Relaxed surfaces of ZnBe3Te4 (Pmn21)

Miller indices refer to the conventional cell with roughly a = 8.1 Å, b = 7.0 Å, c = 6.7 Å. A slab's termination, or an adsorbate's site, needn't be the most stable one. Unless it was free, the lattice is the bulk crystal's, which may come from another functional.

A (100) slab (12 Be, 16 Te and 4 Zn atoms), relaxed in r2SCAN with the first 16 atoms held:
32
Lattice="6.7114 0 0 0 7.0362 0 0 0 28.5949" pbc="T T F"
Te 4.065 1.136 11.198
Zn 6.695 1.16 11.198
Te 0.893 5.727 11.198
Be 3.355 5.818 11.198
Te 4.249 4.639 13.137
Be 3.358 2.36 13.228
Be 0.002 4.676 13.238
Te 0.894 2.397 13.328
Be 0 1.218 15.267
Te 4.248 1.309 15.267
Te 0.709 5.9 15.267
Zn 3.339 5.876 15.267
Te 0.894 2.397 17.206
Be 3.358 2.36 17.306
Be 0.002 4.676 17.296
Te 4.249 4.639 17.396
Te 4.232 1.41 7.034
Te 0.623 5.818 7.039
Be 6.443 0.877 7.642
Zn 3.076 6.241 7.595
Te 0.896 2.413 9.042
Be 3.376 2.327 9.127
Be 0 4.707 9.127
Te 4.244 4.625 9.255
Te 4.076 1.117 19.323
Te 0.897 5.749 19.322
Zn 0.014 1.218 19.421
Be 3.377 5.765 19.4
Be 6.503 4.277 20.85
Be 3.104 2.683 20.862
Te 4.24 4.684 21.418
Te 0.891 2.344 21.625

A (010) slab (12 Be, 16 Te and 4 Zn atoms), relaxed in r2SCAN:
32
Lattice="6.7114 0 0 0 8.137 0 0 0 26.0595" pbc="T T F"
Te 3.963 0 6.963
Te 4.232 4.068 7.134
Zn 6.364 0 7.676
Be 6.454 4.068 7.786
Be 3.475 2.025 8.275
Be 3.475 6.112 8.275
Te 0.95 2.121 8.384
Te 0.95 6.016 8.384
Te 4.289 1.943 10.612
Te 4.289 6.194 10.612
Be 0.038 2.035 10.699
Be 0.038 6.101 10.699
Te 0.941 0 11.736
Be 3.411 0 11.79
Zn 3.392 4.068 11.85
Te 0.758 4.068 11.903
Zn 0.036 0 14.21
Te 4.114 0 14.156
Be 0.056 4.068 14.269
Te 4.297 4.068 14.324
Be 3.394 2.033 15.36
Te 0.934 2.126 15.448
Te 0.934 6.011 15.448
Be 3.394 6.104 15.36
Te 4.306 1.947 17.676
Te 4.306 6.19 17.676
Be 0.119 2.043 17.784
Be 0.119 6.094 17.784
Be 3.098 0 18.274
Zn 3.009 4.068 18.383
Te 0.876 0 18.926
Te 0.607 4.068 19.096

A (110) slab (12 Be, 16 Te and 4 Zn atoms), relaxed in r2SCAN:
32
Lattice="6.7114 0 0 0 10.7573 0 0 0 23.999" pbc="T T F"
Te 0.666 2.387 7.044
Te 4.282 10.571 7.477
Zn 3.106 2.064 7.673
Be 6.495 0.424 8.017
Te 0.903 6.173 8.38
Be 0.123 3.925 8.88
Te 4.324 3.934 9.01
Be 3.133 5.993 9.033
Te 0.943 9.877 9.657
Be 3.42 9.997 9.684
Te 4.303 7.744 10.124
Be 0.073 7.604 10.156
Te 0.956 3.185 11.074
Be 3.423 3.063 11.161
Te 4.119 0.731 11.543
Zn 0.044 0.759 11.529
Te 0.764 6.949 12.456
Zn 3.4 6.92 12.47
Be 0.068 4.617 12.838
Te 4.312 4.495 12.925
Be 3.428 0.075 13.843
Te 0.947 10.693 13.875
Be 0.064 8.44 14.315
Te 4.298 8.561 14.342
Be 6.488 1.687 14.966
Te 0.969 3.746 14.989
Be 3.478 3.755 15.119
Te 4.259 1.507 15.619
Be 3.139 7.256 15.982
Zn 6.461 5.616 16.326
Te 0.926 7.866 16.522
Te 4.021 5.293 16.955

A (120) slab (24 Be, 32 Te and 8 Zn atoms), relaxed in r2SCAN:
64
Lattice="6.7114 0 0 0 17.7299 0 0 0 26.5553" pbc="T T F"
Te 4.264 1.353 7.1
Te 0.917 3.765 7.3
Be 6.513 1.733 7.687
Te 4.277 8.254 7.721
Be 3.175 3.306 7.86
Te 0.674 10.826 8.104
Be 6.486 8.664 8.431
Te 3.991 15.309 8.531
Zn 3.133 10.355 8.602
Te 0.962 0.104 8.978
Be 3.473 17.665 8.953
Zn 6.405 15.594 9.184
Be 0.057 4.635 9.419
Te 4.293 4.75 9.397
Te 0.933 6.94 9.625
Be 3.412 7.033 9.646
Be 0.045 11.654 10.314
Te 4.29 11.758 10.449
Be 3.41 14.079 10.551
Te 0.936 13.913 10.691
Te 4.299 0.819 11.115
Be 0.052 0.937 11.137
Te 0.761 3.288 11.401
Zn 3.396 3.269 11.4
Zn 0.031 7.924 11.921
Te 4.108 7.926 11.862
Be 3.405 10.28 12.221
Te 0.935 10.376 12.207
Te 4.292 15.002 12.662
Be 0.046 14.907 12.766
Te 0.948 17.202 12.901
Be 3.415 17.252 12.984
Be 0.06 4.212 13.572
Te 4.303 4.262 13.654
Be 3.401 6.557 13.789
Te 0.936 6.462 13.894
Te 4.291 11.088 14.349
Be 0.049 11.184 14.334
Zn 3.386 13.54 14.634
Te 0.752 13.538 14.693
Te 4.117 0.446 15.155
Zn 0.04 0.465 15.155
Be 3.408 2.797 15.418
Te 0.943 2.915 15.441
Te 4.292 7.552 15.864
Be 0.054 7.385 16.004
Te 0.935 9.706 16.107
Be 3.401 9.811 16.241
Be 0.057 14.431 16.909
Te 4.289 14.524 16.93
Be 3.413 16.83 17.136
Te 0.937 16.715 17.159
Zn 3.05 5.87 17.372
Te 4.317 3.63 17.577
Be 0.118 3.799 17.602
Te 0.635 6.155 18.024
Zn 6.489 11.109 17.953
Be 3.131 12.801 18.125
Te 4.03 10.638 18.451
Be 6.531 0.429 18.696
Te 0.921 13.211 18.834
Be 3.157 2.002 18.868
Te 4.273 17.699 19.255
Te 0.908 2.382 19.455
